Relaxed structures: P6/mmm YSi2(10-10) on Fm-3m Pt(111)

5 cells of YSi2(10-10) on 12 of Pt(111), with [1-213] along [10-1]; the film is strained by +2.0% and −2.4% in the plane and +0.9% along its normal. The learned potential PET-MAD placed the film on the substrate, for up to three pairs of terminations. DFT then relaxed up to 6 Å on each side of the interface, with the rest of the substrate held and the rest of the film rigid, and the same atoms of each slab alone.

The interface (72 Pt, 40 Si and 20 Y atoms), relaxed in r2SCAN+rVV10:
132
Lattice="5.5655 0 0 -2.7828 14.4596 0 0 0 40.32" pbc="T T F"
Pt 1.393 0.808 7.213
Pt 4.176 0.808 7.213
Pt 0.002 3.218 7.213
Pt 2.785 3.218 7.213
Pt 1.393 5.628 7.213
Pt 4.176 5.628 7.213
Pt 0.002 8.038 7.213
Pt 2.785 8.038 7.213
Pt -1.389 10.447 7.213
Pt 1.393 10.447 7.213
Pt 0.002 12.857 7.213
Pt 2.785 12.857 7.213
Pt 0.001 1.607 9.504
Pt 2.784 1.607 9.504
Pt 1.392 4.017 9.504
Pt 4.175 4.017 9.504
Pt 0.001 6.427 9.504
Pt 2.784 6.427 9.504
Pt -1.391 8.837 9.504
Pt 1.392 8.837 9.504
Pt 0.001 11.247 9.504
Pt 2.784 11.247 9.504
Pt -1.391 13.657 9.504
Pt 1.392 13.657 9.504
Pt 0 0 11.756
Pt 2.783 0 11.756
Pt 1.391 2.41 11.756
Pt 4.174 2.41 11.756
Pt 0 4.82 11.756
Pt 2.783 4.82 11.756
Pt -1.391 7.23 11.756
Pt 1.391 7.23 11.756
Pt 0 9.64 11.756
Pt 2.783 9.64 11.756
Pt -1.391 12.05 11.756
Pt 1.391 12.05 11.756
Pt 1.394 5.649 13.924
Pt 4.175 5.627 13.937
Pt 0.005 3.129 13.954
Pt 2.793 3.13 13.955
Pt -0.006 8.125 13.99
Pt 2.788 8.123 13.993
Pt 1.393 10.516 14.046
Pt 1.4 0.725 14.057
Pt 4.186 0.719 14.067
Pt -1.39 10.51 14.063
Pt 0.008 12.861 14.139
Pt 2.789 12.859 14.141
Pt 1.404 4.023 16.068
Pt 4.188 3.969 16.115
Pt -0.021 6.492 16.114
Pt 2.816 6.486 16.117
Pt -0.005 1.509 16.317
Pt 2.815 1.504 16.309
Pt 1.4 8.941 16.297
Pt -1.385 8.905 16.375
Pt 0.002 11.265 16.457
Pt 2.797 11.262 16.464
Pt -1.384 13.607 16.612
Pt 1.403 13.605 16.68
Pt 1.41 7.112 18.319
Pt 1.412 2.647 18.356
Pt 0.064 4.886 18.353
Pt 2.759 4.887 18.365
Pt 4.19 2.651 18.645
Pt 4.196 7.096 18.677
Pt 0.039 9.443 18.846
Pt 2.793 9.438 18.883
Pt 0.027 0.368 19.011
Pt 2.795 0.355 18.986
Pt 0.047 12.139 19.01
Pt 2.813 12.144 19.012
Si 4.201 4.621 20.107
Si -1.35 10.734 20.222
Si 1.409 8.132 20.297
Si 1.417 13.493 20.335
Si 1.416 1.701 20.382
Y 1.405 4.927 21.176
Y -1.367 7.823 21.434
Y 4.193 1.926 21.541
Y 1.425 10.735 21.514
Y -1.358 13.498 21.568
Si 4.177 4.932 22.369
Si 1.422 7.705 22.515
Si 1.389 2.125 22.602
Si -1.341 10.614 22.579
Si 1.413 13.58 22.683
Si -0.048 3.566 23.735
Si 2.823 6.294 23.732
Si 2.732 0.6 23.769
Si 0.082 9.182 23.753
Si 2.834 12.072 23.766
Y 2.77 3.493 24.935
Y 0.021 6.357 24.934
Y 2.825 9.212 24.947
Y -0.012 0.59 24.964
Y 0.026 12.114 24.957
Si 2.791 0.576 26.077
Si 0.008 3.468 26.077
Si 2.791 6.36 26.077
Si 0.008 9.252 26.077
Si 2.791 12.144 26.077
Si 1.399 2.022 27.277
Si 4.182 4.914 27.277
Si 1.399 7.806 27.277
Si -1.384 10.698 27.277
Si 1.399 13.59 27.277
Y 4.182 2.021 28.384
Y 1.399 4.913 28.384
Y -1.383 7.805 28.384
Y 1.399 10.697 28.384
Y -1.383 13.589 28.384
Si 1.4 2.019 29.593
Si 4.183 4.911 29.593
Si 1.4 7.803 29.593
Si -1.382 10.695 29.593
Si 1.4 13.587 29.593
Si 2.8 0.581 30.811
Si 0.017 3.473 30.811
Si 2.8 6.365 30.811
Si 0.017 9.257 30.811
Si 2.8 12.149 30.811
Y 0.01 0.582 31.995
Y 2.793 3.474 31.995
Y 0.01 6.366 31.995
Y 2.793 9.258 31.995
Y 0.01 12.149 31.995
Si 2.789 0.584 33.089
Si 0.007 3.476 33.089
Si 2.789 6.368 33.089
Si 0.007 9.26 33.089
Si 2.789 12.152 33.089

The strained slab of P6/mmm YSi2(10-10) alone (40 Si and 20 Y atoms), relaxed in r2SCAN+rVV10:
60
Lattice="5.5655 0 0 -2.7828 14.4596 0 0 0 25.92" pbc="T T F"
Si 1.416 2.018 6.61
Si 4.198 4.91 6.61
Si 1.415 7.801 6.61
Si -1.367 10.693 6.61
Si 1.415 13.585 6.61
Y 4.199 2.018 7.739
Y 1.416 4.91 7.739
Y -1.367 7.801 7.739
Y 1.416 10.693 7.739
Y -1.367 13.585 7.739
Si 1.416 2.018 8.877
Si 4.199 4.91 8.877
Si 1.416 7.802 8.877
Si -1.366 10.694 8.877
Si 1.416 13.586 8.877
Si 2.807 0.571 10.063
Si 0.024 3.463 10.063
Si 2.807 6.355 10.063
Si 0.024 9.247 10.063
Si 2.806 12.139 10.063
Y 0.024 0.571 11.278
Y 2.807 3.462 11.278
Y 0.024 6.354 11.278
Y 2.807 9.246 11.278
Y 0.024 12.138 11.278
Si 2.807 0.57 12.361
Si 0.025 3.462 12.361
Si 2.807 6.354 12.361
Si 0.024 9.246 12.361
Si 2.807 12.138 12.361
Si 1.415 2.017 13.561
Si 4.198 4.909 13.561
Si 1.415 7.8 13.561
Si -1.367 10.692 13.561
Si 1.415 13.584 13.561
Y 4.199 2.016 14.669
Y 1.416 4.908 14.669
Y -1.367 7.8 14.669
Y 1.416 10.692 14.669
Y -1.367 13.584 14.669
Si 1.417 2.014 15.877
Si 4.199 4.906 15.877
Si 1.417 7.798 15.877
Si -1.366 10.69 15.877
Si 1.417 13.581 15.877
Si 2.816 0.575 17.096
Si 0.033 3.467 17.096
Si 2.816 6.359 17.096
Si 0.033 9.251 17.096
Si 2.816 12.143 17.096
Y 0.027 0.576 18.279
Y 2.809 3.468 18.279
Y 0.027 6.36 18.279
Y 2.809 9.252 18.279
Y 0.027 12.144 18.279
Si 2.806 0.578 19.373
Si 0.023 3.47 19.373
Si 2.806 6.362 19.373
Si 0.023 9.254 19.373
Si 2.806 12.146 19.373
